Relaxed point defects in ZrGeO4 (I41/a)

Each is one defect in a periodic cell, named by the atoms that it adds and removes. Nearby atoms may have rearranged, and its site needn't be the most stable one. Unless it was free, the lattice is the bulk crystal's, which may come from another functional.

Ge in place of one O atom (Ge17O63Zr16, charge -1, atomic moments summing to 0.7 μB), loosely relaxed in r2SCAN:
96
Lattice="-9.7448 0 0 0 -9.7448 0 -4.8724 -4.8724 10.5954" pbc="T T T"
O -8.365 -0.139 0.132
O -6.022 -6.94 0.401
O -1.194 -6.848 0.376
O -8.619 -5.212 0.409
O -3.824 -5.209 0.442
O -3.68 -0.345 0.428
O -6.061 -1.994 0.472
O -1.041 -1.975 0.524
Zr -9.735 -8.35 1.159
Zr -4.84 -8.516 1.306
Ge -2.521 -6.075 1.277
Ge -7.294 -6.042 1.276
Zr -4.926 -3.583 1.311
Zr -9.775 -3.694 1.352
Ge -7.418 -1.189 1.424
Ge -2.409 -1.185 1.352
O -8.071 -2.878 2.089
O -6.34 -9.559 2.153
O -1.559 -9.606 2.195
O -3.256 -7.403 2.189
O -8.113 -7.345 2.156
O -1.636 -4.852 2.195
O -6.385 -4.843 2.205
O -3.282 -2.51 2.18
Ge -8.891 -10.001 2.981
O -3.966 -9.694 3.105
O -10.579 -7.398 3.083
O -5.619 -7.349 3.06
O -8.885 -4.892 3.11
O -4.046 -4.784 3.063
O -5.729 -2.502 3.099
O -10.647 -2.771 3.162
Zr -7.302 -3.719 3.949
Zr -2.509 -3.739 3.938
Ge -4.852 -10.97 3.991
Zr -2.411 -8.539 3.967
Zr -7.138 -8.389 3.99
Ge -9.749 -6.138 4.014
Ge -4.833 -6.071 3.988
Ge -9.979 -11.344 4.354
O -3.529 -6.929 4.842
O -6.174 -5.287 4.846
O -3.562 -11.852 4.856
O -11.237 -10.163 4.944
O -6.148 -10.11 4.86
O -8.442 -6.986 4.891
O -11.057 -5.255 4.859
O -8.392 -12.001 4.997
O -11.006 -7.692 5.747
O -3.582 -4.517 5.719
O -6.134 -2.836 5.726
O -10.892 -2.732 5.719
O -8.437 -9.43 5.777
O -3.618 -9.362 5.761
O -6.139 -7.657 5.792
O -8.449 -4.598 5.757
Zr -7.294 -10.997 6.606
Ge -9.717 -8.553 6.634
Zr -12.162 -6.088 6.612
Zr -7.302 -6.104 6.647
Ge -4.848 -3.655 6.637
Zr -12.235 -10.931 6.68
Ge -4.86 -8.513 6.68
Ge -9.675 -3.692 6.67
O -4.079 -12.03 7.467
O -10.608 -9.829 7.52
O -5.767 -9.782 7.528
O -8.877 -7.262 7.536
O -4.024 -7.179 7.502
O -10.582 -4.986 7.465
O -5.729 -4.951 7.49
O -8.889 -12.119 7.557
O -13.049 -4.865 8.256
O -11.39 -12.131 8.398
O -6.457 -12.088 8.36
O -8.184 -9.842 8.408
O -13.069 -9.741 8.374
O -11.349 -7.192 8.404
O -6.47 -7.187 8.43
O -8.178 -4.925 8.38
Ge -7.325 -13.369 9.247
Zr -4.921 -10.886 9.245
Ge -7.354 -8.509 9.24
Zr -9.801 -10.974 9.267
Ge -12.214 -8.468 9.301
Zr -9.756 -6.079 9.292
Zr -4.847 -6.037 9.255
Ge -12.222 -13.462 9.361
O -10.737 -14.174 10.053
O -5.996 -14.196 10.102
O -13.51 -12.426 10.068
O -6.049 -9.314 10.146
O -13.526 -7.622 10.135
O -8.56 -12.479 10.157
O -10.928 -9.345 10.156
O -8.624 -7.656 10.157

Ge in place of one Zr atom (Ge17O64Zr15, charge -2), loosely relaxed in r2SCAN:
96
Lattice="-9.7448 0 0 0 -9.7448 0 -4.8724 -4.8724 10.5954" pbc="T T T"
O -1.285 -6.929 0.245
O -8.46 -0.377 0.246
O -6.028 -6.936 0.467
O -8.648 -5.253 0.478
O -3.768 -5.25 0.461
O -5.972 -2.053 0.462
O -1.096 -2.052 0.479
O -3.712 -0.366 0.467
Ge -9.742 -8.525 1.325
Zr -4.872 -8.524 1.325
Ge -7.332 -6.089 1.345
Ge -2.435 -6.113 1.296
Zr -9.743 -3.653 1.316
Zr -4.873 -3.653 1.321
Ge -7.308 -1.192 1.295
Ge -2.411 -1.217 1.347
O -6.473 -9.621 2.162
O -3.269 -7.43 2.162
O -6.472 -4.754 2.179
O -1.586 -4.811 2.176
O -3.273 -2.552 2.179
O -8.157 -2.495 2.174
O -1.594 -9.812 2.398
O -8.147 -7.24 2.395
O -8.8 -9.714 3.148
O -4.065 -9.64 3.101
O -5.678 -7.411 3.102
O -10.686 -7.338 3.148
O -4.031 -4.801 3.093
O -8.907 -4.736 3.129
O -10.581 -2.571 3.129
O -5.712 -2.503 3.093
Ge -9.764 -10.956 3.939
Ge -9.726 -6.095 3.94
Ge -4.867 -10.955 3.984
Zr -7.33 -8.501 3.964
Zr -2.413 -8.549 3.965
Ge -4.877 -6.094 3.983
Zr -2.435 -3.672 3.963
Zr -7.309 -3.632 3.961
O -3.525 -11.787 4.815
O -6.174 -10.112 4.849
O -3.569 -6.936 4.849
O -6.219 -5.263 4.814
O -8.463 -11.823 4.85
O -10.975 -10.096 4.936
O -8.513 -6.953 4.936
O -11.026 -5.227 4.851
O -3.575 -9.386 5.745
O -6.168 -7.664 5.745
O -3.599 -4.5 5.704
O -6.143 -2.806 5.704
O -8.404 -9.359 5.787
O -11.083 -7.69 5.787
O -8.418 -4.481 5.762
O -11.07 -2.824 5.762
Zr -12.163 -10.963 6.635
Zr -7.309 -10.979 6.602
Ge -9.744 -8.526 6.604
Ge -4.872 -8.526 6.619
Zr -12.18 -6.072 6.604
Zr -7.326 -6.089 6.635
Ge -9.744 -3.653 6.62
Ge -4.872 -3.653 6.634
O -5.707 -4.993 7.449
O -8.915 -12.07 7.475
O -4.036 -12.059 7.451
O -10.591 -9.798 7.533
O -5.732 -9.824 7.491
O -8.898 -7.252 7.532
O -4.011 -7.229 7.491
O -10.574 -4.979 7.476
O -6.444 -12.167 8.301
O -13.046 -4.884 8.302
O -11.318 -12.116 8.386
O -8.134 -9.871 8.422
O -13.029 -9.828 8.387
O -11.356 -7.178 8.423
O -6.46 -7.222 8.388
O -8.171 -4.933 8.386
Ge -12.186 -13.416 9.296
Ge -7.302 -13.379 9.298
Zr -9.764 -10.96 9.275
Zr -4.895 -10.984 9.273
Ge -12.187 -8.521 9.253
Ge -7.303 -8.529 9.254
Zr -9.725 -6.089 9.275
Zr -4.849 -6.066 9.273
O -6.059 -14.341 10.088
O -10.827 -14.235 10.108
O -8.661 -12.559 10.108
O -13.425 -12.452 10.089
O -10.893 -9.364 10.143
O -5.986 -9.331 10.135
O -13.503 -7.719 10.134
O -8.596 -7.684 10.144
